Relaxed structures from a DFT study of an adlayer of acac on Ru(10-11)

They can include metastable forms and reference structures, such as a clean host or a free molecule. Learned potentials proposed many of the starting structures, and made any amorphous part.

A slab (C5H7O2Ru56), relaxed in rev-vdW-DF2 with the first 28 atoms held:
70
Lattice="9.7555 0 0 -4.8777 9.4871 0 0 0 27.5" pbc="T T F"
Ru 3.493 0 6
Ru 8.371 1.355 6
Ru 3.493 2.711 6
Ru -1.385 4.066 6
Ru 3.493 5.421 6
Ru -1.385 6.777 6
Ru 3.493 8.132 6
Ru 0.866 0 6.343
Ru 5.743 1.355 6.343
Ru 0.866 2.711 6.343
Ru 5.744 4.066 6.343
Ru 0.866 5.421 6.343
Ru 5.744 6.777 6.343
Ru 0.866 8.132 6.343
Ru 7.241 0 8.058
Ru 2.363 1.355 8.058
Ru 7.241 2.711 8.058
Ru 2.363 4.066 8.058
Ru -2.515 5.421 8.058
Ru 2.363 6.777 8.058
Ru -2.515 8.132 8.058
Ru 4.614 0 8.401
Ru -0.264 1.355 8.401
Ru 4.614 2.711 8.401
Ru -0.264 4.066 8.401
Ru 4.614 5.421 8.401
Ru -0.264 6.777 8.401
Ru 4.614 8.132 8.401
Ru 1.213 0.005 10.145
Ru 6.099 1.362 10.15
Ru 6.1 4.078 10.13
Ru 6.114 6.776 10.142
Ru 1.218 2.724 10.151
Ru 1.24 5.414 10.177
Ru 1.241 8.142 10.168
Ru 8.352 0.007 10.488
Ru 3.462 1.37 10.483
Ru 8.349 2.715 10.489
Ru 3.476 4.067 10.481
Ru -1.397 5.425 10.473
Ru 3.486 6.791 10.467
Ru -1.398 8.132 10.486
Ru 5 0.018 12.132
Ru 0.127 1.349 12.142
Ru 5.032 2.727 12.141
Ru 5.023 5.413 12.117
Ru 0.134 6.811 12.109
Ru 5.025 8.153 12.13
Ru 0.115 4.057 12.178
Ru 2.34 0.032 12.412
Ru 7.216 1.337 12.423
Ru 2.351 2.691 12.418
Ru 7.204 4.031 12.503
Ru 2.403 5.391 12.533
Ru -2.526 6.797 12.519
Ru 2.39 8.189 12.496
O -1.041 4.571 13.92
C -1.061 5.935 14.136
O 2.605 6.756 14.122
C 0.221 6.631 14.212
H -3.162 6.833 14.322
C 1.526 5.95 14.401
H 0.168 7.619 14.696
C -2.237 6.447 14.922
H 0.959 4.201 15.516
H 2.72 4.523 15.5
C 1.725 4.987 15.545
H -2.686 5.625 15.498
H -1.965 7.293 15.565
H 1.634 5.532 16.504

A slab (C5H7O2Ru56), relaxed in rev-vdW-DF2 with the first 28 atoms held:
70
Lattice="9.7555 0 0 -4.8777 9.4871 0 0 0 27.5" pbc="T T F"
Ru 3.493 0 6
Ru 8.371 1.355 6
Ru 3.493 2.711 6
Ru -1.385 4.066 6
Ru 3.493 5.421 6
Ru -1.385 6.777 6
Ru 3.493 8.132 6
Ru 0.866 0 6.343
Ru 5.743 1.355 6.343
Ru 0.866 2.711 6.343
Ru 5.744 4.066 6.343
Ru 0.866 5.421 6.343
Ru 5.744 6.777 6.343
Ru 0.866 8.132 6.343
Ru 7.241 0 8.058
Ru 2.363 1.355 8.058
Ru 7.241 2.711 8.058
Ru 2.363 4.066 8.058
Ru -2.515 5.421 8.058
Ru 2.363 6.777 8.058
Ru -2.515 8.132 8.058
Ru 4.614 0 8.401
Ru -0.264 1.355 8.401
Ru 4.614 2.711 8.401
Ru -0.264 4.066 8.401
Ru 4.614 5.421 8.401
Ru -0.264 6.777 8.401
Ru 4.614 8.132 8.401
Ru 1.219 0.008 10.149
Ru 6.098 1.362 10.148
Ru 6.097 4.076 10.133
Ru 6.096 6.784 10.134
Ru 1.223 2.713 10.169
Ru 1.235 5.427 10.173
Ru 1.221 8.143 10.17
Ru 3.474 1.37 10.489
Ru -1.383 2.723 10.492
Ru 3.473 4.065 10.478
Ru -1.376 5.426 10.473
Ru 3.471 6.786 10.48
Ru -1.383 8.131 10.492
Ru 3.47 9.486 10.49
Ru 5.006 0.044 12.144
Ru 0.132 1.325 12.142
Ru 5.022 2.718 12.141
Ru 5.013 5.428 12.133
Ru 5.021 8.137 12.139
Ru 0.092 4.053 12.205
Ru 0.091 6.801 12.205
Ru 2.346 0.002 12.419
Ru 7.222 1.364 12.417
Ru 7.19 4.076 12.391
Ru -2.564 6.784 12.393
Ru 2.377 2.701 12.466
Ru 2.455 5.424 12.504
Ru 2.377 8.148 12.465
O 2.109 4.01 14.113
O 2.11 6.838 14.112
C 0.727 4.104 14.267
C 0.11 5.424 14.274
C 0.727 6.746 14.265
H -0.902 5.424 14.688
H 0.474 2.062 14.93
H 0.47 8.789 14.926
H -0.938 3.11 15.231
C 0.161 3.076 15.221
H -0.936 7.735 15.237
C 0.162 7.774 15.221
H 0.539 3.279 16.239
H 0.547 7.575 16.238

A slab (C5H7O2Ru56), relaxed in rev-vdW-DF2 with the first 28 atoms held:
70
Lattice="9.7555 0 0 -4.8777 9.4871 0 0 0 27.5" pbc="T T F"
Ru 3.493 0 6
Ru 8.371 1.355 6
Ru 3.493 2.711 6
Ru -1.385 4.066 6
Ru 3.493 5.421 6
Ru -1.385 6.777 6
Ru 3.493 8.132 6
Ru 0.866 0 6.343
Ru 5.743 1.355 6.343
Ru 0.866 2.711 6.343
Ru 5.744 4.066 6.343
Ru 0.866 5.421 6.343
Ru 5.744 6.777 6.343
Ru 0.866 8.132 6.343
Ru 7.241 0 8.058
Ru 2.363 1.355 8.058
Ru 7.241 2.711 8.058
Ru 2.363 4.066 8.058
Ru -2.515 5.421 8.058
Ru 2.363 6.777 8.058
Ru -2.515 8.132 8.058
Ru 4.614 0 8.401
Ru -0.264 1.355 8.401
Ru 4.614 2.711 8.401
Ru -0.264 4.066 8.401
Ru 4.614 5.421 8.401
Ru -0.264 6.777 8.401
Ru 4.614 8.132 8.401
Ru 1.228 2.72 10.144
Ru 1.233 5.421 10.136
Ru 6.113 6.793 10.136
Ru -3.66 9.483 10.105
Ru 6.093 1.355 10.157
Ru 6.112 4.071 10.162
Ru 1.213 8.138 10.177
Ru 8.332 0.007 10.476
Ru 3.474 1.348 10.495
Ru 8.341 2.718 10.482
Ru 3.487 4.067 10.471
Ru -1.399 5.429 10.482
Ru 3.476 6.79 10.465
Ru -1.403 8.131 10.508
Ru 0.157 1.37 12.123
Ru 5.023 2.732 12.136
Ru 0.148 4.052 12.139
Ru 5.012 5.445 12.114
Ru 5.029 8.134 12.119
Ru 0.138 6.761 12.216
Ru 0.135 9.48 12.212
Ru 7.234 1.362 12.418
Ru 2.364 2.746 12.409
Ru 2.402 5.417 12.409
Ru 2.406 8.136 12.441
Ru 2.291 0.058 12.482
Ru 7.243 4 12.492
Ru -2.542 6.853 12.623
O -1.132 9.217 13.913
O -1.935 5.334 13.969
C -0.587 5.594 14.205
C -0.29 7 14.297
C -1.481 7.903 14.258
H -0.004 3.557 14.761
H 0.567 7.314 14.912
C 0.087 4.595 15.116
H 1.152 4.833 15.237
H -3.226 8.567 15.374
C -2.358 7.906 15.505
H -2.718 6.895 15.739
H -0.411 4.66 16.103
H -1.758 8.277 16.356

A slab (C5H7O2Ru56), relaxed in rev-vdW-DF2 with the first 28 atoms held:
70
Lattice="9.7555 0 0 -4.8777 9.4871 0 0 0 27.5" pbc="T T F"
Ru 3.493 0 6
Ru 8.371 1.355 6
Ru 3.493 2.711 6
Ru -1.385 4.066 6
Ru 3.493 5.421 6
Ru -1.385 6.777 6
Ru 3.493 8.132 6
Ru 0.866 0 6.343
Ru 5.743 1.355 6.343
Ru 0.866 2.711 6.343
Ru 5.744 4.066 6.343
Ru 0.866 5.421 6.343
Ru 5.744 6.777 6.343
Ru 0.866 8.132 6.343
Ru 7.241 0 8.058
Ru 2.363 1.355 8.058
Ru 7.241 2.711 8.058
Ru 2.363 4.066 8.058
Ru -2.515 5.421 8.058
Ru 2.363 6.777 8.058
Ru -2.515 8.132 8.058
Ru 4.614 0 8.401
Ru -0.264 1.355 8.401
Ru 4.614 2.711 8.401
Ru -0.264 4.066 8.401
Ru 4.614 5.421 8.401
Ru -0.264 6.777 8.401
Ru 4.614 8.132 8.401
Ru 1.222 2.723 10.14
Ru 1.22 5.425 10.143
Ru 6.087 6.782 10.15
Ru 1.237 0.004 10.154
Ru 6.111 1.38 10.156
Ru 6.095 4.06 10.158
Ru 1.228 8.126 10.157
Ru 3.49 1.373 10.49
Ru 8.354 2.72 10.475
Ru 3.479 4.055 10.51
Ru -1.414 5.419 10.481
Ru 3.47 6.778 10.488
Ru -1.401 8.14 10.483
Ru 3.475 9.481 10.47
Ru 0.114 1.353 12.116
Ru 0.135 4.079 12.14
Ru 5.014 5.438 12.149
Ru 0.129 6.758 12.136
Ru 5.021 8.137 12.133
Ru 0.109 9.477 12.102
Ru 5.023 2.695 12.267
Ru 7.324 1.321 12.447
Ru 7.252 4.088 12.421
Ru 2.338 5.443 12.415
Ru -2.535 6.783 12.414
Ru 2.302 2.772 12.482
Ru 2.372 8.139 12.491
Ru -2.523 9.457 12.483
O 6.855 0.039 14.084
O 2.685 1.449 14.06
C 5.443 0.198 14.159
C 5.12 1.654 14.261
C 3.792 2.182 14.369
H 5.865 2.226 14.835
H 0.201 7.71 14.959
H 2.58 3.794 15.172
C -0.05 8.758 15.184
H -1.144 8.856 15.202
C 3.534 3.285 15.372
H 4.345 4.025 15.353
H 0.349 9.008 16.185
H 3.484 2.839 16.382

A slab (C5H7O2Ru56), relaxed in rev-vdW-DF2 with the first 28 atoms held:
70
Lattice="9.7555 0 0 -4.8777 9.4871 0 0 0 27.5" pbc="T T F"
Ru 3.493 0 6
Ru 8.371 1.355 6
Ru 3.493 2.711 6
Ru -1.385 4.066 6
Ru 3.493 5.421 6
Ru -1.385 6.777 6
Ru 3.493 8.132 6
Ru 0.866 0 6.343
Ru 5.743 1.355 6.343
Ru 0.866 2.711 6.343
Ru 5.744 4.066 6.343
Ru 0.866 5.421 6.343
Ru 5.744 6.777 6.343
Ru 0.866 8.132 6.343
Ru 7.241 0 8.058
Ru 2.363 1.355 8.058
Ru 7.241 2.711 8.058
Ru 2.363 4.066 8.058
Ru -2.515 5.421 8.058
Ru 2.363 6.777 8.058
Ru -2.515 8.132 8.058
Ru 4.614 0 8.401
Ru -0.264 1.355 8.401
Ru 4.614 2.711 8.401
Ru -0.264 4.066 8.401
Ru 4.614 5.421 8.401
Ru -0.264 6.777 8.401
Ru 4.614 8.132 8.401
Ru 6.115 1.361 10.141
Ru 1.217 5.42 10.149
Ru 6.097 6.785 10.149
Ru 1.226 8.145 10.15
Ru 1.21 0.021 10.157
Ru 1.222 2.713 10.155
Ru 6.115 4.078 10.152
Ru 8.345 0.004 10.488
Ru 3.498 1.369 10.487
Ru 8.349 2.721 10.482
Ru 3.508 4.059 10.492
Ru -1.399 5.44 10.464
Ru 3.467 6.783 10.48
Ru -1.415 8.146 10.479
Ru 0.149 4.08 12.13
Ru 4.99 5.456 12.142
Ru 0.123 6.779 12.134
Ru 5.008 8.13 12.137
Ru 0.137 9.455 12.127
Ru 0.113 1.352 12.168
Ru 5.032 2.691 12.168
Ru 2.356 0.007 12.416
Ru 2.363 2.716 12.41
Ru 2.343 5.437 12.413
Ru -2.542 6.815 12.416
Ru 2.337 8.106 12.425
Ru 7.195 1.334 12.584
Ru 7.263 4.167 12.552
O 8.755 1.543 14.023
O 5.916 2.271 14.049
C 6.43 3.506 14.426
C -0.855 2.728 14.586
C 7.851 3.68 14.672
H 4.491 4.38 14.796
H 1.213 2.32 15.037
H -1.647 4.579 15.237
C 5.474 4.297 15.287
C 0.372 2.905 15.436
H 0.658 3.962 15.514
H 5.858 5.308 15.475
H 5.336 3.778 16.252
H 0.138 2.53 16.45

A slab (C10H14O4Ru56), relaxed in rev-vdW-DF2 with the first 28 atoms held:
84
Lattice="9.7555 0 0 -4.8777 9.4871 0 0 0 27.5" pbc="T T F"
Ru 3.493 0 6
Ru 8.371 1.355 6
Ru 3.493 2.711 6
Ru -1.385 4.066 6
Ru 3.493 5.421 6
Ru -1.385 6.777 6
Ru 3.493 8.132 6
Ru 0.866 0 6.343
Ru 5.743 1.355 6.343
Ru 0.866 2.711 6.343
Ru 5.744 4.066 6.343
Ru 0.866 5.421 6.343
Ru 5.744 6.777 6.343
Ru 0.866 8.132 6.343
Ru 7.241 0 8.058
Ru 2.363 1.355 8.058
Ru 7.241 2.711 8.058
Ru 2.363 4.066 8.058
Ru -2.515 5.421 8.058
Ru 2.363 6.777 8.058
Ru -2.515 8.132 8.058
Ru 4.614 0 8.401
Ru -0.264 1.355 8.401
Ru 4.614 2.711 8.401
Ru -0.264 4.066 8.401
Ru 4.614 5.421 8.401
Ru -0.264 6.777 8.401
Ru 4.614 8.132 8.401
Ru 1.227 0 10.148
Ru 6.093 1.366 10.145
Ru 1.227 2.724 10.133
Ru 6.084 4.066 10.13
Ru 6.117 6.774 10.141
Ru 1.245 5.417 10.167
Ru 1.232 8.15 10.166
Ru 8.387 0.015 10.492
Ru 3.452 1.36 10.483
Ru -1.387 2.705 10.478
Ru 3.456 4.068 10.501
Ru -1.41 5.419 10.465
Ru 3.481 6.795 10.458
Ru -1.405 8.121 10.479
Ru 5.021 0.005 12.115
Ru 0.122 4.087 12.126
Ru 5.029 5.426 12.108
Ru 0.128 6.809 12.106
Ru 5.017 8.113 12.126
Ru 0.149 1.381 12.156
Ru 5.026 2.731 12.161
Ru 7.233 1.337 12.398
Ru 2.332 2.725 12.544
Ru 7.226 4.008 12.484
Ru 2.405 5.433 12.518
Ru -2.526 6.75 12.525
Ru 2.393 8.179 12.481
Ru -2.497 9.455 12.543
O -1.007 4.508 13.9
O 1.024 1.877 14.035
O 3.869 2.557 14.021
C -1.065 5.865 14.139
O 2.583 6.779 14.142
C 0.197 6.596 14.211
C 1.517 0.635 14.418
C 1.52 5.945 14.398
H -3.139 6.76 14.378
C 3.992 1.388 14.614
C 2.932 0.451 14.695
H 0.12 7.577 14.705
H 4.431 9.295 14.793
H 6.074 1.748 15.029
C -2.252 6.296 14.959
H -1.709 9.055 15.293
C -4.351 9.388 15.297
H -2.712 5.415 15.43
C 5.217 1.217 15.468
H 0.998 4.154 15.471
H 2.745 4.537 15.487
C 1.735 4.968 15.528
H 5.476 0.16 15.61
H -3.998 8.386 15.566
H -1.979 7.048 15.711
H 0.381 0.481 16.227
H 5.007 1.657 16.461
H 1.612 5.493 16.495

A slab (C10H14O4Ru56), relaxed in rev-vdW-DF2 with the first 28 atoms held:
84
Lattice="9.7555 0 0 -4.8777 9.4871 0 0 0 27.5" pbc="T T F"
Ru 3.493 0 6
Ru 8.371 1.355 6
Ru 3.493 2.711 6
Ru -1.385 4.066 6
Ru 3.493 5.421 6
Ru -1.385 6.777 6
Ru 3.493 8.132 6
Ru 0.866 0 6.343
Ru 5.743 1.355 6.343
Ru 0.866 2.711 6.343
Ru 5.744 4.066 6.343
Ru 0.866 5.421 6.343
Ru 5.744 6.777 6.343
Ru 0.866 8.132 6.343
Ru 7.241 0 8.058
Ru 2.363 1.355 8.058
Ru 7.241 2.711 8.058
Ru 2.363 4.066 8.058
Ru -2.515 5.421 8.058
Ru 2.363 6.777 8.058
Ru -2.515 8.132 8.058
Ru 4.614 0 8.401
Ru -0.264 1.355 8.401
Ru 4.614 2.711 8.401
Ru -0.264 4.066 8.401
Ru 4.614 5.421 8.401
Ru -0.264 6.777 8.401
Ru 4.614 8.132 8.401
Ru 1.225 0.011 10.144
Ru 6.105 1.358 10.134
Ru 6.106 4.077 10.134
Ru 1.224 5.424 10.143
Ru 6.112 6.778 10.148
Ru 1.235 8.143 10.149
Ru 1.22 2.718 10.158
Ru 8.338 0.021 10.473
Ru 3.471 1.353 10.479
Ru 8.335 2.714 10.492
Ru 3.474 4.078 10.478
Ru -1.416 5.41 10.47
Ru 3.467 6.78 10.473
Ru -1.409 8.135 10.476
Ru 5.069 2.716 12.131
Ru 0.196 6.775 12.107
Ru 5.077 8.143 12.107
Ru 0.191 1.342 12.171
Ru 0.192 4.089 12.169
Ru 5.035 5.446 12.164
Ru 0.155 9.47 12.164
Ru 2.395 2.715 12.405
Ru 2.413 0.077 12.51
Ru 7.215 1.369 12.506
Ru 7.22 4.06 12.509
Ru 2.412 5.359 12.506
Ru -2.492 6.783 12.544
Ru 2.387 8.133 12.547
O 8.768 1.151 13.954
O -0.976 4.263 13.958
O 3.871 5.793 13.989
H 0.1 6.675 14.011
H 4.98 8.232 14.011
O -1.018 9.108 13.988
C -1.055 6.679 14.092
C 3.825 8.221 14.092
C 8.08 0.036 14.344
C -1.67 5.373 14.345
C 3.197 6.934 14.361
C -1.688 7.964 14.361
H 6.186 5.556 15.422
H 1.867 5.652 15.448
H -3.026 9.24 15.446
H 1.306 9.329 15.425
C 7.161 0.332 15.517
H 6.982 1.416 15.541
H 6.997 3.99 15.546
C -2.59 5.075 15.517
C 2.32 6.648 15.563
C -2.568 8.247 15.561
H 1.522 7.383 15.703
H -3.361 7.507 15.702
H 7.634 0.029 16.467
H -2.121 5.385 16.468
H 2.942 6.635 16.476
H -1.946 8.264 16.475

A slab (C10H14O4Ru56), relaxed in rev-vdW-DF2 with the first 28 atoms held:
84
Lattice="9.7555 0 0 -4.8777 9.4871 0 0 0 27.5" pbc="T T F"
Ru 3.493 0 6
Ru 8.371 1.355 6
Ru 3.493 2.711 6
Ru -1.385 4.066 6
Ru 3.493 5.421 6
Ru -1.385 6.777 6
Ru 3.493 8.132 6
Ru 0.866 0 6.343
Ru 5.743 1.355 6.343
Ru 0.866 2.711 6.343
Ru 5.744 4.066 6.343
Ru 0.866 5.421 6.343
Ru 5.744 6.777 6.343
Ru 0.866 8.132 6.343
Ru 7.241 0 8.058
Ru 2.363 1.355 8.058
Ru 7.241 2.711 8.058
Ru 2.363 4.066 8.058
Ru -2.515 5.421 8.058
Ru 2.363 6.777 8.058
Ru -2.515 8.132 8.058
Ru 4.614 0 8.401
Ru -0.264 1.355 8.401
Ru 4.614 2.711 8.401
Ru -0.264 4.066 8.401
Ru 4.614 5.421 8.401
Ru -0.264 6.777 8.401
Ru 4.614 8.132 8.401
Ru 1.214 0.018 10.131
Ru 6.105 1.347 10.142
Ru 1.213 2.724 10.147
Ru 6.101 4.088 10.112
Ru 6.095 6.781 10.136
Ru 1.216 8.133 10.15
Ru 1.221 5.416 10.152
Ru 3.51 1.339 10.508
Ru 8.332 2.711 10.48
Ru 3.498 4.081 10.488
Ru -1.399 5.424 10.467
Ru 3.495 6.766 10.511
Ru -1.421 8.142 10.5
Ru 3.475 9.485 10.478
Ru 0.185 1.327 12.113
Ru 5.019 2.725 12.133
Ru 4.982 8.163 12.123
Ru 0.094 4.033 12.186
Ru 5.028 5.436 12.211
Ru 0.158 6.745 12.155
Ru 0.16 9.467 12.169
Ru 2.355 2.743 12.398
Ru 2.371 5.363 12.417
Ru 2.401 0.058 12.516
Ru 7.316 1.375 12.5
Ru 7.248 4.197 12.46
Ru -2.507 6.875 12.492
Ru 2.381 8.166 12.463
O -1.199 3.639 13.968
O 5.888 4.416 14.03
O 0.88 8.547 14.037
C 5.529 3.062 14.204
C 0.416 7.254 14.22
C 8.087 2.376 14.324
C -1.014 6.922 14.303
O -2.064 9.128 14.406
C 6.666 2.135 14.462
C -2.179 7.782 14.494
H 0.292 1.528 14.714
H -1.155 5.918 14.716
H 3.489 3.51 14.782
H 2.365 6.491 14.831
H 6.399 1.254 15.059
C 4.335 2.887 15.122
C -0.699 1.617 15.197
H 4.014 1.835 15.154
H 0.982 5.401 15.204
C 1.307 6.45 15.153
H 5.561 7.816 15.241
H 8.688 0.606 15.414
H 6.38 6.241 15.463
C -3.236 7.33 15.48
H -0.558 2.166 16.147
H 4.606 3.21 16.146
H 1.258 6.884 16.17
H -2.932 7.644 16.495

A slab (C10H14O4Ru56), relaxed in rev-vdW-DF2 with the first 28 atoms held:
84
Lattice="9.7555 0 0 -4.8777 9.4871 0 0 0 27.5" pbc="T T F"
Ru 3.493 0 6
Ru 8.371 1.355 6
Ru 3.493 2.711 6
Ru -1.385 4.066 6
Ru 3.493 5.421 6
Ru -1.385 6.777 6
Ru 3.493 8.132 6
Ru 0.866 0 6.343
Ru 5.743 1.355 6.343
Ru 0.866 2.711 6.343
Ru 5.744 4.066 6.343
Ru 0.866 5.421 6.343
Ru 5.744 6.777 6.343
Ru 0.866 8.132 6.343
Ru 7.241 0 8.058
Ru 2.363 1.355 8.058
Ru 7.241 2.711 8.058
Ru 2.363 4.066 8.058
Ru -2.515 5.421 8.058
Ru 2.363 6.777 8.058
Ru -2.515 8.132 8.058
Ru 4.614 0 8.401
Ru -0.264 1.355 8.401
Ru 4.614 2.711 8.401
Ru -0.264 4.066 8.401
Ru 4.614 5.421 8.401
Ru -0.264 6.777 8.401
Ru 4.614 8.132 8.401
Ru 6.097 1.372 10.118
Ru 6.079 4.08 10.128
Ru 1.227 5.423 10.134
Ru 6.093 6.773 10.147
Ru 1.245 2.735 10.167
Ru 1.229 8.146 10.152
Ru -3.64 9.478 10.154
Ru 8.351 0.022 10.465
Ru 3.479 1.347 10.461
Ru 8.344 2.718 10.463
Ru 3.449 4.072 10.508
Ru -1.382 5.441 10.483
Ru 3.451 6.78 10.484
Ru -1.368 8.13 10.499
Ru 5.048 0.05 12.126
Ru 0.116 1.326 12.071
Ru 5.05 2.704 12.107
Ru 0.11 4.056 12.13
Ru 5.027 8.132 12.107
Ru 5.031 5.403 12.168
Ru 0.15 6.77 12.16
Ru -2.523 6.8 12.4
Ru 7.261 1.403 12.537
Ru 2.394 2.705 12.524
Ru 7.228 4.12 12.497
Ru 2.324 5.427 12.54
Ru 2.399 8.195 12.55
Ru -2.489 9.455 12.473
O -1.045 3.637 13.879
O 3.863 5.58 14.019
O 1.025 6.285 14.04
O 2.514 1.353 14.147
C 0.114 1.534 14.164
C 8.583 2.272 14.192
C 1.439 2.175 14.387
C 1.526 7.524 14.415
H 0.049 0.541 14.638
C 3.993 6.747 14.615
C 2.942 7.696 14.694
H -0.447 8.314 14.79
H 6.066 6.355 15.048
H 6.712 2.558 15.281
C 0.545 8.299 15.267
H 3.187 8.578 15.291
C 7.7 2.098 15.423
H 0.905 3.975 15.443
H 0.87 9.336 15.414
C 1.639 3.16 15.513
H 2.651 3.589 15.483
C 5.217 6.91 15.473
H 5.495 7.965 15.599
H 7.563 1.039 15.674
H 8.196 2.589 16.282
H 0.45 7.808 16.253
H 1.504 2.64 16.48
H 4.992 6.491 16.472

A slab (C15H21O6Ru56), relaxed in rev-vdW-DF2 with the first 28 atoms held:
98
Lattice="9.7555 0 0 -4.8777 9.4871 0 0 0 27.5" pbc="T T F"
Ru 3.493 0 6
Ru 8.371 1.355 6
Ru 3.493 2.711 6
Ru -1.385 4.066 6
Ru 3.493 5.421 6
Ru -1.385 6.777 6
Ru 3.493 8.132 6
Ru 0.866 0 6.343
Ru 5.743 1.355 6.343
Ru 0.866 2.711 6.343
Ru 5.744 4.066 6.343
Ru 0.866 5.421 6.343
Ru 5.744 6.777 6.343
Ru 0.866 8.132 6.343
Ru 7.241 0 8.058
Ru 2.363 1.355 8.058
Ru 7.241 2.711 8.058
Ru 2.363 4.066 8.058
Ru -2.515 5.421 8.058
Ru 2.363 6.777 8.058
Ru -2.515 8.132 8.058
Ru 4.614 0 8.401
Ru -0.264 1.355 8.401
Ru 4.614 2.711 8.401
Ru -0.264 4.066 8.401
Ru 4.614 5.421 8.401
Ru -0.264 6.777 8.401
Ru 4.614 8.132 8.401
Ru 6.117 1.35 10.149
Ru 6.098 4.093 10.127
Ru 1.212 5.43 10.131
Ru 6.07 6.777 10.138
Ru 1.219 8.145 10.141
Ru 1.222 0.005 10.161
Ru 1.233 2.723 10.156
Ru 8.332 0.001 10.459
Ru 3.471 1.329 10.493
Ru 8.343 2.725 10.477
Ru 3.448 4.078 10.47
Ru -1.409 5.443 10.505
Ru 3.454 6.771 10.479
Ru -1.395 8.133 10.529
Ru 0.233 1.367 12.124
Ru 5.073 2.718 12.083
Ru 5.022 8.145 12.109
Ru 5.036 0.055 12.212
Ru 0.16 4.054 12.158
Ru 5.047 5.401 12.165
Ru 0.189 6.788 12.2
Ru -2.478 6.772 12.449
Ru 7.284 4.108 12.484
Ru 2.384 5.443 12.472
Ru 2.379 8.151 12.498
Ru -2.5 9.441 12.494
Ru 7.298 1.374 12.557
Ru 2.44 2.737 12.555
H 5.144 3.065 13.848
O 3.932 8.347 13.922
H 0.178 1.302 14.022
O -1.015 3.723 13.997
O 3.806 5.154 13.999
C 8.77 1.282 14.084
C 4.011 2.737 14.073
O 4.623 0.462 14.3
C 3.217 3.94 14.321
O 0.169 6.826 14.322
C 8.106 2.554 14.362
C 3.285 9.464 14.368
C -2.243 6.754 14.598
O -2.925 9.07 14.599
C 4.072 1.494 14.815
H -2.672 5.838 15.047
C -3.065 7.891 15.041
C -0.826 6.793 15.069
H 1.588 4.947 15.276
H 6.701 3.742 15.475
C 2.233 4.077 15.462
H 6.326 0.03 15.561
C 7.245 2.793 15.586
H 1.588 3.192 15.554
C 2.475 9.143 15.613
H 4.926 6.891 15.699
H 2.42 8.048 15.694
H 6.515 1.998 15.759
C 5.651 7.625 16.094
H 2.539 1.296 16.312
C 3.634 1.375 16.25
H 2.767 4.237 16.419
H 5.122 8.544 16.368
H 7.843 0.058 16.517
H 7.892 2.868 16.482
C -0.57 6.705 16.551
H 4.063 0.459 16.679
H 3.951 2.247 16.841
H 0.498 6.823 16.77
H -0.909 5.72 16.916
H -3.634 7.179 16.987
H -1.151 7.467 17.094

A slab (C15H21O6Ru56), relaxed in rev-vdW-DF2 with the first 28 atoms held:
98
Lattice="9.7555 0 0 -4.8777 9.4871 0 0 0 27.5" pbc="T T F"
Ru 3.493 0 6
Ru 8.371 1.355 6
Ru 3.493 2.711 6
Ru -1.385 4.066 6
Ru 3.493 5.421 6
Ru -1.385 6.777 6
Ru 3.493 8.132 6
Ru 0.866 0 6.343
Ru 5.743 1.355 6.343
Ru 0.866 2.711 6.343
Ru 5.744 4.066 6.343
Ru 0.866 5.421 6.343
Ru 5.744 6.777 6.343
Ru 0.866 8.132 6.343
Ru 7.241 0 8.058
Ru 2.363 1.355 8.058
Ru 7.241 2.711 8.058
Ru 2.363 4.066 8.058
Ru -2.515 5.421 8.058
Ru 2.363 6.777 8.058
Ru -2.515 8.132 8.058
Ru 4.614 0 8.401
Ru -0.264 1.355 8.401
Ru 4.614 2.711 8.401
Ru -0.264 4.066 8.401
Ru 4.614 5.421 8.401
Ru -0.264 6.777 8.401
Ru 4.614 8.132 8.401
Ru 1.231 0.022 10.13
Ru 6.087 4.08 10.147
Ru 1.21 5.419 10.119
Ru 6.118 6.763 10.138
Ru 6.09 1.357 10.182
Ru 1.203 2.713 10.162
Ru 1.243 8.142 10.156
Ru 8.352 0.048 10.489
Ru 3.456 1.381 10.498
Ru 8.336 2.704 10.517
Ru 3.469 4.063 10.502
Ru -1.427 5.409 10.468
Ru 3.468 6.774 10.471
Ru -1.41 8.143 10.462
Ru 0.218 6.77 12.1
Ru 5.075 8.141 12.071
Ru 0.196 9.421 12.148
Ru 0.163 1.321 12.214
Ru 5.043 2.751 12.201
Ru 0.183 4.1 12.16
Ru 5.022 5.452 12.165
Ru 2.39 2.701 12.442
Ru 2.422 0.018 12.48
Ru 7.24 1.375 12.475
Ru 7.262 4.09 12.494
Ru 2.399 5.399 12.474
Ru -2.477 6.787 12.548
Ru 2.468 8.132 12.574
H 4.548 1.728 13.743
H 5.195 7.778 13.831
O -0.973 4.34 13.98
O 3.758 5.779 14.02
H 0.162 6.751 13.978
O -0.938 9.171 13.967
C -0.998 6.76 14.063
C 4.081 8.185 14.074
O -0.067 0.938 14.298
C -1.629 5.479 14.35
C 3.241 7.026 14.349
C -1.605 8.047 14.367
O 2.519 2.968 14.488
O 6.95 1.528 14.557
C 4.811 2.492 14.555
C 4.293 9.405 14.845
C 3.612 2.988 15.147
C 6 2.077 15.213
H 6.223 5.667 15.424
H 1.638 6.082 15.418
C -2.527 5.244 15.55
C 2.295 6.957 15.529
H -2.795 9.375 15.542
H 1.672 7.861 15.6
C -2.406 8.35 15.615
H 7.127 4.161 15.66
H -3.241 7.662 15.774
C 4.096 9.455 16.333
C 3.48 3.56 16.536
H -2.071 5.647 16.471
H 2.857 6.838 16.474
H -1.742 8.295 16.499
H 2.477 3.995 16.625
H 3.035 9.342 16.591
H -0.416 0.931 16.711
C 6.211 2.127 16.708
H 4.229 4.344 16.717
H 4.641 8.633 16.825
H 7.28 2.035 16.925
H 5.681 1.282 17.181
H 5.833 3.047 17.163
H 3.597 2.784 17.308
